Relaxed point defects in ZrTi2O6 (Pbcn)

Each is one defect in a periodic cell, named by the atoms that it adds and removes. Nearby atoms may have rearranged, and its site needn't be the most stable one. Unless it was free, the lattice is the bulk crystal's, which may come from another functional.

Zr in place of one O atom (O95Ti32Zr17, charge -2), loosely relaxed in r2SCAN:
144
Lattice="0 -10.6646 0 0 -5.3323 10.0012 -14.2344 0 0" pbc="T T T"
O -1.363 -10.454 0.146
O -12.863 -8.262 0.11
O -8.321 -5.672 0.18
O -13.028 -3.058 0.161
O -8.326 -0.379 0.168
O -5.971 -7.555 0.329
O -1.174 -4.935 0.293
O -5.981 -2.229 0.323
O -10.656 -7.216 0.504
O -10.41 -9.92 0.826
O -10.47 -4.62 0.816
O -10.873 -1.944 0.799
Ti -2.519 -8.992 0.906
Ti -4.747 -6.308 0.895
Ti -2.481 -3.703 0.858
Ti -4.728 -0.995 0.899
Zr -14.145 -6.409 1.146
Zr -0.115 -1.612 1.143
Zr -7.141 -3.906 1.24
Zr -14.14 -9.422 1.326
Zr -7.125 -9.247 1.262
Ti -11.451 -8.535 1.633
Ti -11.786 -3.593 1.594
Ti -9.521 -0.938 1.61
O -3.417 -7.328 1.703
Ti -9.539 -6.255 1.7
O -3.755 -4.681 1.731
O -3.319 -1.987 1.658
O -3.75 -10.065 1.779
O -8.296 -7.561 2.2
O -13.024 -4.886 2.164
O -8.287 -2.224 2.179
O -5.902 -11.071 2.344
O -1.241 -3.113 2.295
O -5.89 -5.727 2.356
O -1.424 -8.553 2.546
O -13.084 -7.748 2.577
O -13.008 -2.293 2.64
O -0.849 -11.07 2.734
O -8.323 -10.31 2.687
O -8.306 -4.943 2.699
O -5.977 -8.465 2.827
O -1.128 -5.847 2.784
O -5.969 -3.12 2.813
Ti -2.311 -12.292 3.337
O -10.492 -11.336 3.294
O -10.841 -3.31 3.277
Ti -4.726 -9.712 3.414
Ti -2.403 -7.041 3.376
O -10.431 -5.942 3.411
Ti -4.731 -4.359 3.41
O -10.882 -8.754 3.459
Zr -7.128 -12.104 3.747
Zr -7.137 -6.768 3.763
Zr -14.207 -4.115 3.757
Ti -11.8 -7.065 4.023
Ti -11.844 -12.344 4.084
Zr -0.061 -9.355 4.07
Ti -9.512 -4.325 4.107
O -3.699 -11.34 4.211
Ti -9.496 -9.739 4.157
O -3.719 -5.99 4.217
O -3.38 -3.292 4.166
O -3.471 -8.64 4.27
O -13.072 -11.06 4.646
O -13.104 -5.757 4.611
O -8.247 -8.446 4.695
O -8.243 -3.091 4.698
O -1.185 -12.961 4.768
O -5.891 -10.301 4.849
O -5.888 -4.945 4.849
O -1.253 -7.621 4.883
O -13.001 -3.032 5.136
O -8.318 -11.044 5.192
O -8.314 -5.683 5.202
O -5.945 -12.89 5.319
O -13.002 -8.257 5.261
O -5.967 -7.541 5.331
O -1.168 -4.87 5.281
O -1.284 -10.311 5.385
O -10.846 -12.646 5.752
O -10.833 -7.304 5.817
O -10.474 -4.632 5.788
Ti -2.445 -3.627 5.81
Ti -4.715 -11.634 5.867
O -10.462 -9.967 5.852
Ti -2.501 -8.95 5.929
Ti -4.731 -6.279 5.871
Zr -0.009 -11.921 6.225
Zr -14.163 -6.569 6.186
Zr -7.126 -9.24 6.257
Zr -7.137 -3.906 6.268
Ti -9.529 -11.634 6.611
Ti -9.523 -6.285 6.614
Ti -11.808 -3.627 6.582
O -3.374 -12.637 6.72
O -3.777 -10.012 6.732
Ti -11.766 -8.911 6.674
O -3.428 -7.333 6.73
O -3.727 -4.649 6.701
O -13.095 -10.172 7.1
O -8.273 -12.887 7.192
O -8.28 -7.55 7.189
O -13.021 -4.931 7.168
O -1.253 -13.697 7.275
O -5.892 -11.071 7.349
O -1.275 -8.426 7.309
O -5.893 -5.703 7.34
O -13.006 -12.953 7.576
O -8.315 -10.294 7.681
O -13.061 -7.598 7.737
O -1.161 -5.83 7.711
O -8.332 -4.964 7.695
O -5.963 -13.789 7.828
O -5.98 -8.456 7.827
O -1.108 -11.189 7.872
O -10.802 -13.98 8.213
O -10.515 -11.264 8.212
O -10.524 -5.975 8.31
Ti -4.734 -15.044 8.382
Ti -2.42 -12.411 8.387
Ti -4.754 -9.72 8.396
O -10.857 -8.624 8.356
Ti -2.443 -7.032 8.367
Zr -0.128 -14.867 8.573
Zr -0.02 -9.438 8.683
Zr -7.131 -6.755 8.747
Zr -7.144 -12.086 8.763
Ti -11.838 -12.362 9.006
Ti -9.52 -15.012 9.128
Ti -9.499 -9.714 9.113
Ti -11.869 -6.962 9.142
O -3.398 -13.99 9.19
O -3.704 -11.343 9.228
O -3.45 -8.667 9.219
O -3.774 -6.029 9.198
O -13.026 -11.013 9.593
O -8.237 -13.785 9.675
O -8.278 -8.431 9.671
O -1.246 -7.809 9.702
O -5.893 -10.298 9.85
O -5.877 -15.615 9.862
O -1.094 -13.157 9.948
O -13.114 -5.682 9.936

Zr in place of one O atom (O95Ti32Zr17, charge +3, atomic moments summing to 0.8 μB), loosely relaxed in r2SCAN:
144
Lattice="0 -10.6646 0 0 -5.3323 10.0012 -14.2344 0 0" pbc="T T T"
O -13.099 -8.29 0.126
O -13.052 -3.006 0.146
O -8.328 -5.672 0.159
O -9.23 -10.777 0.347
O -1.148 -10.211 0.322
O -5.88 -7.561 0.312
O -1.164 -4.866 0.332
O -5.93 -2.274 0.324
O -10.532 -4.621 0.713
O -10.926 -2.006 0.712
O -10.788 -7.341 0.793
Ti -2.402 -8.972 0.888
Ti -4.669 -6.268 0.925
Ti -2.403 -3.612 0.905
Ti -4.697 -1.022 0.909
Zr -0.072 -6.51 1.224
Zr -0.006 -1.228 1.249
Zr -6.747 -9.204 1.28
Zr -7.049 -3.913 1.256
Zr -9.522 -9.015 1.435
Ti -12.164 -8.839 1.645
Ti -9.535 -6.066 1.61
Ti -11.892 -3.618 1.561
O -3.771 -9.965 1.708
O -3.379 -7.317 1.736
O -3.717 -4.652 1.733
O -3.388 -1.998 1.753
Ti -9.609 -1.319 1.777
O -13.155 -10.233 2.231
O -8.288 -7.463 2.194
O -13.097 -4.864 2.176
O -8.112 -2.221 2.176
O -5.865 -11.016 2.33
O -1.237 -8.377 2.342
O -5.903 -5.685 2.322
O -1.221 -3.031 2.339
O -8.324 -10.275 2.69
O -13.056 -7.541 2.688
O -8.361 -4.859 2.656
O -12.998 -2.29 2.658
O -1.19 -11.115 2.836
O -1.172 -5.768 2.84
O -5.851 -8.395 2.907
O -5.898 -3.101 2.853
O -10.689 -3.19 3.123
O -10.56 -11.267 3.238
O -10.77 -8.683 3.187
O -10.549 -5.914 3.276
Ti -2.379 -12.383 3.422
Ti -4.628 -9.732 3.446
Ti -2.385 -7.041 3.398
Ti -4.686 -4.366 3.407
Zr -7.032 -12.083 3.796
Zr -0.091 -9.437 3.822
Zr -7.073 -6.754 3.789
Zr -0.015 -4.095 3.754
Ti -11.884 -12.343 4.12
Ti -11.812 -7.012 4.101
Ti -9.524 -4.287 4.123
O -3.714 -11.356 4.25
Ti -9.511 -9.743 4.241
O -3.71 -6.024 4.222
O -3.362 -8.684 4.268
O -3.372 -3.36 4.25
O -13.104 -11.122 4.704
O -8.254 -8.473 4.679
O -13.051 -5.784 4.693
O -8.232 -3.101 4.698
O -1.201 -12.985 4.841
O -5.886 -10.343 4.825
O -1.207 -7.661 4.84
O -5.882 -5.006 4.82
O -12.983 -8.391 5.135
O -8.341 -5.714 5.135
O -12.967 -3.068 5.118
O -8.334 -11.077 5.209
O -1.148 -4.904 5.334
O -5.93 -12.923 5.361
O -1.19 -10.245 5.368
O -5.952 -7.581 5.353
O -10.82 -12.678 5.734
O -10.807 -7.371 5.72
O -10.53 -10.038 5.821
O -10.459 -4.64 5.795
Ti -4.694 -11.66 5.933
Ti -4.671 -6.352 5.875
Ti -2.391 -3.659 5.902
Ti -2.41 -8.973 5.953
Zr -7.098 -9.297 6.242
Zr -0.004 -6.574 6.239
Zr -7.06 -3.949 6.225
Zr -0.038 -11.908 6.289
Ti -9.483 -6.396 6.541
Ti -9.53 -11.7 6.639
Ti -11.863 -8.981 6.605
Ti -11.851 -3.655 6.578
O -3.383 -12.679 6.736
O -3.733 -10.01 6.748
O -3.708 -4.671 6.739
O -3.375 -7.341 6.75
O -13.101 -10.205 7.187
O -8.269 -7.648 7.151
O -13.099 -4.875 7.167
O -1.214 -13.688 7.334
O -8.36 -13.015 7.276
O -5.89 -11.073 7.346
O -5.803 -5.76 7.312
O -1.222 -8.359 7.354
O -12.994 -12.921 7.633
O -13.007 -7.611 7.642
O -8.32 -10.349 7.681
O -8.153 -5.143 7.672
O -5.966 -13.821 7.835
O -5.946 -8.47 7.819
O -1.156 -5.774 7.83
O -1.174 -11.111 7.853
O -10.534 -5.978 8.138
O -10.941 -13.997 8.289
O -10.512 -11.339 8.275
O -10.833 -8.653 8.25
Ti -4.704 -15.062 8.376
Ti -2.415 -12.37 8.403
Ti -4.679 -9.728 8.426
Ti -2.397 -7.006 8.413
Ti -9.46 -14.985 8.733
Zr -0.022 -14.757 8.724
Zr -7.001 -6.886 8.655
Zr -7.113 -12.12 8.768
Zr -0.014 -9.406 8.752
Ti -11.832 -6.983 9.039
Ti -11.853 -12.319 9.092
Ti -9.49 -9.65 9.059
O -3.406 -14.025 9.224
O -3.712 -11.327 9.244
O -3.397 -8.668 9.238
O -3.733 -6.007 9.261
O -13.076 -11.076 9.686
O -8.286 -8.382 9.703
O -13.019 -5.719 9.708
O -6.011 -15.759 9.784
O -8.216 -13.843 9.755
O -5.879 -10.316 9.826
O -1.279 -12.944 9.852
O -1.249 -7.604 9.851

Zr in place of one O atom (O95Ti32Zr17, charge +1, atomic moments summing to 0.6 μB), loosely relaxed in r2SCAN:
144
Lattice="0 -10.6646 0 0 -5.3323 10.0012 -14.2344 0 0" pbc="T T T"
O -13.133 -8.295 0.121
O -13.042 -2.987 0.142
O -8.327 -5.66 0.177
O -8.669 -0.146 0.214
O -1.154 -10.205 0.315
O -5.886 -7.562 0.319
O -1.161 -4.864 0.325
O -5.963 -2.234 0.34
O -10.826 -7.397 0.731
O -10.546 -4.618 0.721
O -10.911 -1.929 0.717
Ti -2.406 -8.971 0.886
Ti -4.678 -6.281 0.918
Ti -2.405 -3.622 0.899
Ti -4.692 -1.019 0.892
Zr -0.056 -6.527 1.217
Zr -0.009 -1.232 1.243
Zr -6.811 -9.253 1.284
Zr -7.084 -3.912 1.279
Zr -9.496 -9.048 1.417
Ti -12.142 -8.887 1.607
Ti -9.547 -6.155 1.602
Ti -11.882 -3.603 1.563
Ti -9.505 -1.175 1.641
O -3.748 -9.976 1.717
O -3.385 -7.322 1.742
O -3.708 -4.659 1.737
O -3.389 -2.005 1.746
O -13.162 -10.256 2.223
O -8.261 -7.514 2.239
O -13.093 -4.862 2.16
O -8.121 -2.246 2.213
O -5.841 -11.035 2.339
O -1.243 -8.39 2.347
O -5.891 -5.704 2.337
O -1.225 -3.043 2.34
O -8.266 -10.303 2.713
O -13.053 -7.565 2.663
O -8.341 -4.9 2.681
O -13.01 -2.282 2.65
O -1.193 -11.125 2.831
O -1.163 -5.781 2.833
O -5.864 -8.419 2.901
O -5.898 -3.118 2.86
O -10.797 -8.725 3.161
O -10.792 -3.3 3.202
O -10.502 -11.345 3.275
O -10.534 -5.977 3.284
Ti -2.393 -12.385 3.415
Ti -4.648 -9.733 3.439
Ti -2.387 -7.043 3.4
Ti -4.689 -4.384 3.402
Zr -0.001 -4.093 3.746
Zr -7.075 -12.083 3.781
Zr -0.072 -9.445 3.81
Zr -7.092 -6.773 3.784
Ti -11.846 -12.34 4.092
Ti -11.822 -7.043 4.085
Ti -9.523 -4.326 4.104
Ti -9.505 -9.76 4.211
O -3.709 -6.035 4.236
O -3.379 -3.366 4.242
O -3.714 -11.361 4.256
O -3.362 -8.691 4.266
O -13.101 -11.12 4.697
O -8.259 -8.483 4.704
O -13.052 -5.795 4.674
O -8.256 -3.109 4.714
O -1.22 -12.977 4.843
O -5.884 -10.321 4.842
O -1.21 -7.658 4.843
O -5.876 -5.005 4.836
O -12.988 -8.395 5.14
O -8.349 -5.731 5.138
O -12.995 -3.056 5.126
O -8.329 -11.084 5.242
O -1.144 -4.898 5.323
O -5.948 -12.908 5.357
O -1.187 -10.242 5.355
O -5.959 -7.584 5.364
O -10.822 -7.358 5.731
O -10.845 -12.668 5.756
O -10.526 -10.026 5.836
O -10.467 -4.647 5.799
Ti -4.712 -11.651 5.926
Ti -2.414 -8.979 5.944
Ti -4.695 -6.354 5.897
Ti -2.396 -3.661 5.895
Zr -14.229 -6.578 6.238
Zr -7.061 -3.947 6.201
Zr -0.023 -11.911 6.263
Zr -7.111 -9.276 6.271
Ti -9.546 -11.689 6.642
Ti -11.849 -8.969 6.612
Ti -9.506 -6.367 6.561
Ti -11.858 -3.654 6.564
O -3.401 -12.677 6.731
O -3.38 -7.35 6.748
O -3.713 -4.674 6.728
O -3.74 -10.001 6.753
O -13.093 -10.198 7.187
O -8.295 -7.622 7.187
O -13.106 -4.885 7.158
O -1.243 -13.702 7.338
O -8.419 -13.044 7.329
O -1.218 -8.37 7.347
O -5.896 -11.058 7.353
O -5.807 -5.779 7.351
O -13.04 -12.936 7.634
O -12.998 -7.593 7.646
O -8.151 -5.117 7.617
O -8.329 -10.35 7.701
O -5.979 -13.817 7.827
O -1.173 -11.114 7.837
O -1.159 -5.783 7.818
O -5.991 -8.455 7.866
O -10.967 -13.974 8.244
O -10.495 -5.922 8.195
O -10.529 -11.318 8.281
O -10.83 -8.623 8.262
Ti -4.707 -15.051 8.371
Ti -2.423 -12.356 8.394
Ti -4.718 -9.697 8.423
Ti -2.399 -7.017 8.404
Ti -9.368 -14.808 8.678
Zr -0.028 -14.755 8.711
Zr -7.122 -6.79 8.738
Zr -7.113 -12.089 8.792
Zr -0.001 -9.401 8.753
Ti -11.806 -6.933 9.048
Ti -11.865 -12.331 9.082
Ti -9.513 -9.654 9.08
O -3.411 -14.018 9.223
O -3.721 -11.323 9.24
O -3.408 -8.664 9.243
O -3.701 -6.003 9.255
O -13.089 -11.077 9.675
O -8.309 -8.385 9.729
O -13.04 -5.704 9.7
O -5.935 -15.716 9.791
O -8.213 -13.732 9.765
O -5.884 -10.307 9.844
O -1.248 -7.61 9.845
O -1.298 -12.926 9.855

Zr in place of one O atom (O95Ti32Zr17, charge +5, atomic moments summing to 0.9 μB), loosely relaxed in r2SCAN:
144
Lattice="0 -10.6646 0 0 -5.3323 10.0012 -14.2344 0 0" pbc="T T T"
O -13.039 -8.329 0.105
O -8.34 -5.639 0.094
O -13.028 -3.013 0.161
O -1.171 -10.236 0.329
O -5.908 -7.559 0.302
O -1.156 -4.9 0.34
O -5.896 -2.289 0.286
O -10.424 -10.159 0.642
O -10.57 -4.56 0.648
O -10.75 -7.283 0.769
O -10.865 -2.003 0.772
Ti -2.399 -8.977 0.891
Ti -4.675 -6.262 0.935
Ti -2.385 -3.648 0.901
Ti -4.652 -1.045 0.892
Zr -6.628 -9.276 1.234
Zr -0.036 -6.563 1.231
Zr -7.035 -3.838 1.195
Zr -0.049 -1.251 1.258
Ti -12.114 -8.996 1.594
Ti -9.529 -5.766 1.591
Ti -11.916 -3.602 1.625
O -3.837 -9.949 1.662
Zr -9.458 -8.604 1.651
O -3.381 -7.321 1.724
O -3.723 -4.655 1.733
O -3.366 -2.01 1.749
Ti -9.669 -1.086 1.794
O -8.186 -2.077 2.109
O -13.15 -10.305 2.246
O -8.166 -7.222 2.175
O -13.082 -4.899 2.173
O -5.864 -11.047 2.311
O -1.237 -8.393 2.339
O -5.905 -5.656 2.318
O -1.215 -3.046 2.334
O -8.365 -10.187 2.425
O -13.025 -7.638 2.64
O -8.413 -4.664 2.598
O -13.024 -2.31 2.674
O -1.205 -11.118 2.84
O -1.154 -5.79 2.832
O -5.928 -3.089 2.825
O -5.85 -8.418 2.902
O -10.819 -8.76 3.227
O -10.808 -3.303 3.235
O -10.501 -5.977 3.258
Ti -2.367 -12.405 3.429
O -10.501 -11.354 3.361
Ti -2.377 -7.053 3.389
Ti -4.696 -4.358 3.405
Ti -4.622 -9.743 3.452
Zr -0.024 -4.129 3.744
Zr -7.008 -12.141 3.782
Zr -0.073 -9.451 3.816
Zr -6.989 -6.734 3.824
Ti -11.829 -7.02 4.091
Ti -11.913 -12.403 4.166
O -3.708 -11.372 4.241
O -3.347 -8.698 4.249
O -3.719 -6.027 4.2
Ti -9.542 -4.289 4.196
Ti -9.528 -9.799 4.31
O -3.371 -3.37 4.253
O -8.236 -8.516 4.603
O -13.094 -11.139 4.72
O -13.051 -5.801 4.673
O -8.243 -3.106 4.727
O -1.192 -13.002 4.841
O -5.886 -10.388 4.796
O -1.202 -7.671 4.832
O -5.888 -5.007 4.808
O -8.337 -11.104 5.15
O -12.986 -8.387 5.142
O -8.343 -5.718 5.125
O -12.984 -3.09 5.142
O -5.904 -7.607 5.349
O -1.138 -4.926 5.332
O -5.918 -12.962 5.359
O -1.173 -10.259 5.365
O -10.803 -7.366 5.711
O -10.818 -12.697 5.762
O -10.47 -4.673 5.842
Ti -4.664 -11.699 5.907
O -10.508 -10.033 5.87
Ti -2.39 -8.986 5.938
Ti -4.631 -6.339 5.862
Ti -2.36 -3.665 5.898
Zr -7.053 -9.298 6.194
Zr 0 -6.593 6.242
Zr -0.034 -11.915 6.306
Zr -7.067 -3.95 6.282
Ti -9.474 -6.398 6.548
Ti -11.88 -8.969 6.619
Ti -11.868 -3.656 6.592
O -3.373 -12.702 6.745
Ti -9.516 -11.724 6.651
O -3.714 -10.039 6.728
O -3.367 -7.359 6.741
O -3.686 -4.698 6.726
O -8.224 -7.641 7.089
O -13.097 -10.212 7.194
O -5.843 -5.712 7.248
O -13.074 -4.896 7.187
O -1.195 -13.693 7.331
O -8.29 -12.966 7.319
O -5.869 -11.071 7.321
O -1.204 -8.369 7.338
O -12.963 -12.94 7.64
O -8.3 -10.314 7.616
O -12.998 -7.617 7.657
O -8.253 -5.115 7.745
O -5.903 -8.482 7.779
O -1.146 -5.784 7.825
O -5.945 -13.816 7.856
O -1.169 -11.115 7.862
O -10.825 -8.632 8.239
O -10.48 -6.041 8.244
O -10.834 -13.96 8.256
O -10.494 -11.314 8.258
Ti -4.662 -15.069 8.352
Ti -2.405 -12.38 8.411
Ti -4.629 -9.737 8.407
Ti -2.373 -7.029 8.396
Zr -6.928 -6.912 8.587
Zr -0.027 -14.774 8.739
Zr -7.026 -12.057 8.719
Zr -0.018 -9.425 8.764
Ti -9.615 -15.096 8.879
Ti -9.451 -9.613 8.976
Ti -11.834 -12.294 9.096
Ti -11.867 -7.023 9.111
O -3.396 -14.029 9.216
O -3.712 -11.339 9.245
O -3.376 -8.68 9.233
O -3.715 -6.022 9.234
O -8.26 -8.326 9.638
O -5.968 -15.808 9.737
O -13.076 -11.092 9.686
O -13.068 -5.761 9.706
O -1.252 -12.982 9.845
O -5.876 -10.311 9.801
O -1.231 -7.645 9.835
O -8.25 -14.169 9.924

Zr in place of one O atom (O95Ti32Zr17, charge -1, atomic moments summing to 1 μB), loosely relaxed in r2SCAN:
144
Lattice="0 -10.6646 0 0 -5.3323 10.0012 -14.2344 0 0" pbc="T T T"
O -12.852 -8.269 0.103
O -1.353 -10.449 0.161
O -8.313 -5.663 0.165
O -13.017 -3.055 0.163
O -8.336 -0.376 0.167
O -5.964 -7.556 0.326
O -1.184 -4.932 0.287
O -5.987 -2.226 0.324
O -10.65 -7.203 0.494
O -10.414 -9.919 0.825
O -10.466 -4.616 0.808
O -10.861 -1.952 0.776
Ti -2.547 -8.989 0.894
Ti -4.741 -6.316 0.895
Ti -2.487 -3.702 0.857
Ti -4.728 -1.002 0.904
Zr -14.154 -6.398 1.151
Zr -7.144 -3.901 1.237
Zr -0.124 -1.618 1.16
Zr -14.126 -9.409 1.31
Zr -7.114 -9.248 1.268
Ti -11.418 -8.518 1.629
Ti -11.783 -3.598 1.605
O -3.345 -2.007 1.648
Ti -9.517 -0.941 1.605
O -3.427 -7.331 1.734
Ti -9.514 -6.251 1.686
O -3.738 -4.687 1.744
O -3.737 -10.086 1.801
O -8.282 -7.567 2.189
O -13.019 -4.881 2.17
O -8.292 -2.22 2.179
O -5.914 -11.063 2.341
O -1.22 -3.118 2.277
O -5.879 -5.73 2.361
O -1.418 -8.55 2.524
O -13.085 -7.766 2.569
O -12.983 -2.296 2.641
O -0.667 -11.015 2.705
O -8.333 -10.314 2.688
O -8.293 -4.947 2.703
O -5.978 -8.467 2.833
O -1.133 -5.842 2.792
O -5.963 -3.119 2.812
Ti -2.327 -12.303 3.349
O -10.532 -11.331 3.266
O -10.824 -3.313 3.278
Ti -4.727 -9.724 3.428
Ti -2.405 -7.039 3.379
O -10.447 -5.951 3.38
Ti -4.737 -4.355 3.405
O -10.879 -8.742 3.454
Zr -7.137 -6.773 3.749
Zr -7.125 -12.1 3.753
Zr -14.222 -4.115 3.765
Ti -11.814 -7.06 4.038
Ti -11.832 -12.356 4.094
Ti -9.49 -9.732 4.148
Zr -0.057 -9.368 4.057
Ti -9.507 -4.342 4.108
O -3.757 -11.319 4.226
O -3.705 -5.987 4.236
O -3.399 -3.286 4.183
O -3.47 -8.633 4.278
O -13.122 -5.755 4.619
O -13.064 -11.068 4.669
O -8.264 -8.445 4.696
O -8.249 -3.097 4.69
O -1.163 -12.976 4.766
O -5.916 -10.295 4.862
O -1.245 -7.645 4.877
O -5.878 -4.939 4.85
O -12.986 -3.046 5.136
O -8.339 -11.046 5.186
O -8.314 -5.687 5.201
O -5.955 -12.889 5.324
O -13.006 -8.276 5.265
O -5.967 -7.537 5.329
O -1.179 -4.882 5.295
O -1.302 -10.308 5.358
O -10.835 -12.647 5.746
O -10.481 -9.971 5.834
O -10.835 -7.301 5.815
O -10.48 -4.639 5.778
Ti -2.447 -3.628 5.812
Ti -4.718 -11.639 5.864
Ti -2.51 -8.962 5.928
Ti -4.732 -6.289 5.869
Zr -0.005 -11.936 6.23
Zr -14.167 -6.579 6.185
Zr -7.133 -9.24 6.262
Zr -7.14 -3.906 6.264
Ti -9.534 -11.634 6.617
Ti -9.523 -6.289 6.613
Ti -11.805 -3.636 6.582
O -3.371 -12.631 6.729
Ti -11.764 -8.92 6.67
O -3.434 -7.33 6.745
O -3.718 -4.645 6.708
O -3.768 -10.009 6.752
O -13.097 -10.17 7.1
O -8.279 -12.883 7.192
O -8.281 -7.545 7.19
O -13.022 -4.931 7.179
O -1.259 -13.705 7.278
O -1.285 -8.431 7.308
O -5.895 -5.703 7.33
O -5.895 -11.063 7.357
O -13.009 -12.957 7.57
O -8.323 -10.29 7.677
O -13.054 -7.592 7.742
O -1.16 -5.833 7.719
O -8.342 -4.963 7.694
O -5.965 -13.788 7.824
O -5.979 -8.452 7.829
O -1.11 -11.188 7.859
O -10.804 -13.974 8.207
O -10.525 -11.253 8.209
O -10.857 -8.619 8.34
O -10.545 -5.969 8.306
Ti -4.74 -15.042 8.376
Ti -2.412 -12.409 8.391
Ti -4.767 -9.719 8.4
Ti -2.443 -7.03 8.372
Zr -0.132 -14.86 8.573
Zr -0.02 -9.435 8.688
Zr -7.143 -12.085 8.759
Zr -7.13 -6.746 8.751
Ti -11.841 -12.354 9.008
Ti -9.52 -14.995 9.128
Ti -9.505 -9.703 9.115
Ti -11.87 -6.946 9.143
O -3.41 -13.989 9.179
O -3.697 -11.353 9.241
O -3.456 -8.679 9.225
O -3.773 -6.033 9.196
O -13.033 -11.013 9.596
O -8.236 -13.782 9.675
O -8.284 -8.427 9.67
O -1.25 -7.799 9.703
O -5.881 -15.619 9.851
O -5.883 -10.291 9.861
O -1.092 -13.155 9.952
O -13.102 -5.689 9.952

Ti in place of one O atom (O95Ti33Zr16, charge +2, atomic moments summing to 1.8 μB), loosely relaxed in r2SCAN:
144
Lattice="0 -10.6646 0 0 -5.3323 10.0012 -14.2344 0 0" pbc="T T T"
O -13.101 -8.324 0.109
O -8.386 -5.75 0.086
O -13.033 -3.013 0.153
O -1.171 -10.221 0.327
O -5.946 -7.549 0.32
O -1.155 -4.877 0.328
O -5.948 -2.232 0.336
O -10.825 -7.346 0.747
O -10.559 -4.593 0.7
O -10.893 -1.923 0.753
Ti -2.405 -8.978 0.911
Ti -4.688 -6.286 0.923
Ti -2.401 -3.637 0.902
Ti -4.697 -1.008 0.911
Zr -0.038 -6.532 1.223
Zr -6.8 -9.239 1.269
Zr -7.056 -3.874 1.273
Zr -0.029 -1.247 1.263
Ti -12.118 -8.958 1.569
Ti -9.559 -8.635 1.556
Ti -9.544 -6.024 1.602
Ti -11.874 -3.593 1.598
Ti -9.484 -1.018 1.558
O -3.769 -9.983 1.735
O -3.715 -4.668 1.746
O -3.399 -7.328 1.75
O -3.393 -2.009 1.752
O -13.161 -10.27 2.224
O -8.222 -7.388 2.22
O -13.086 -4.864 2.172
O -8.167 -2.128 2.216
O -5.911 -11.006 2.34
O -5.899 -5.68 2.339
O -1.223 -3.042 2.343
O -8.454 -10.084 2.404
O -1.243 -8.392 2.361
O -13.022 -7.605 2.635
O -8.387 -4.787 2.624
O -13.013 -2.284 2.664
O -1.202 -11.127 2.841
O -1.158 -5.784 2.836
O -5.873 -8.414 2.889
O -5.897 -3.102 2.859
O -10.789 -8.694 3.122
O -10.823 -3.3 3.24
O -10.5 -11.319 3.25
O -10.539 -5.95 3.285
Ti -2.394 -12.394 3.421
Ti -2.383 -7.039 3.405
Ti -4.684 -4.388 3.421
Ti -4.655 -9.725 3.456
Zr -7.008 -12.149 3.822
Zr -0.06 -9.452 3.817
Zr -7.058 -6.749 3.805
Zr -14.223 -4.086 3.76
Ti -11.816 -12.332 4.092
Ti -11.837 -7.008 4.082
Ti -9.53 -4.298 4.135
Ti -9.519 -9.755 4.177
O -3.719 -6.031 4.246
O -3.729 -11.369 4.255
O -3.367 -8.693 4.267
O -3.374 -3.369 4.254
O -13.092 -11.123 4.694
O -8.232 -8.496 4.652
O -13.067 -5.79 4.672
O -8.231 -3.12 4.728
O -1.216 -12.982 4.85
O -5.885 -10.343 4.847
O -5.89 -5 4.839
O -1.215 -7.658 4.851
O -8.349 -11.091 5.106
O -12.985 -8.385 5.131
O -8.368 -5.729 5.112
O -12.989 -3.049 5.152
O -1.141 -4.9 5.332
O -5.909 -12.936 5.388
O -1.18 -10.248 5.361
O -5.94 -7.581 5.362
O -10.817 -12.674 5.746
O -10.822 -7.354 5.708
O -10.523 -10.011 5.793
O -10.497 -4.652 5.787
Ti -4.675 -11.652 5.941
Ti -2.406 -8.982 5.947
Ti -4.695 -6.328 5.919
Ti -2.377 -3.662 5.909
Zr -7.095 -9.25 6.241
Zr -14.23 -6.586 6.248
Zr -14.23 -11.919 6.262
Zr -7.068 -3.934 6.269
Ti -9.514 -6.346 6.538
Ti -9.511 -11.674 6.602
Ti -11.842 -8.972 6.607
Ti -11.847 -3.644 6.605
O -3.71 -4.678 6.742
O -3.383 -12.682 6.752
O -3.728 -10.015 6.757
O -3.39 -7.351 6.757
O -13.088 -10.207 7.176
O -8.282 -7.573 7.162
O -13.097 -4.884 7.171
O -1.221 -13.707 7.349
O -8.292 -12.913 7.274
O -5.865 -5.72 7.336
O -5.886 -11.052 7.362
O -1.227 -8.379 7.356
O -12.986 -12.939 7.631
O -8.346 -10.292 7.607
O -13.013 -7.618 7.649
O -8.293 -4.994 7.621
O -1.153 -11.127 7.846
O -5.964 -8.468 7.835
O -1.16 -5.794 7.824
O -5.97 -13.802 7.871
O -10.521 -11.332 8.232
O -10.566 -5.991 8.188
O -10.884 -14.019 8.306
O -10.834 -8.647 8.25
Ti -4.69 -15.044 8.386
Ti -2.405 -12.354 8.417
Ti -4.716 -9.691 8.427
Ti -2.402 -7.03 8.415
Zr -0.038 -14.779 8.726
Zr -7.084 -12.066 8.743
Zr -14.229 -9.424 8.748
Zr -7.118 -6.795 8.734
Ti -9.54 -15.138 8.959
Ti -9.495 -9.674 9.043
Ti -11.832 -12.337 9.068
Ti -11.853 -7.005 9.099
O -3.404 -14.02 9.244
O -3.723 -11.339 9.255
O -3.399 -8.673 9.251
O -3.718 -6.012 9.259
O -13.076 -11.1 9.678
O -8.233 -8.504 9.688
O -13.066 -5.741 9.708
O -5.911 -15.695 9.81
O -8.357 -13.965 9.926
O -1.279 -12.948 9.87
O -5.889 -10.301 9.85
O -1.245 -7.623 9.852
O -8.539 -5.915 9.985
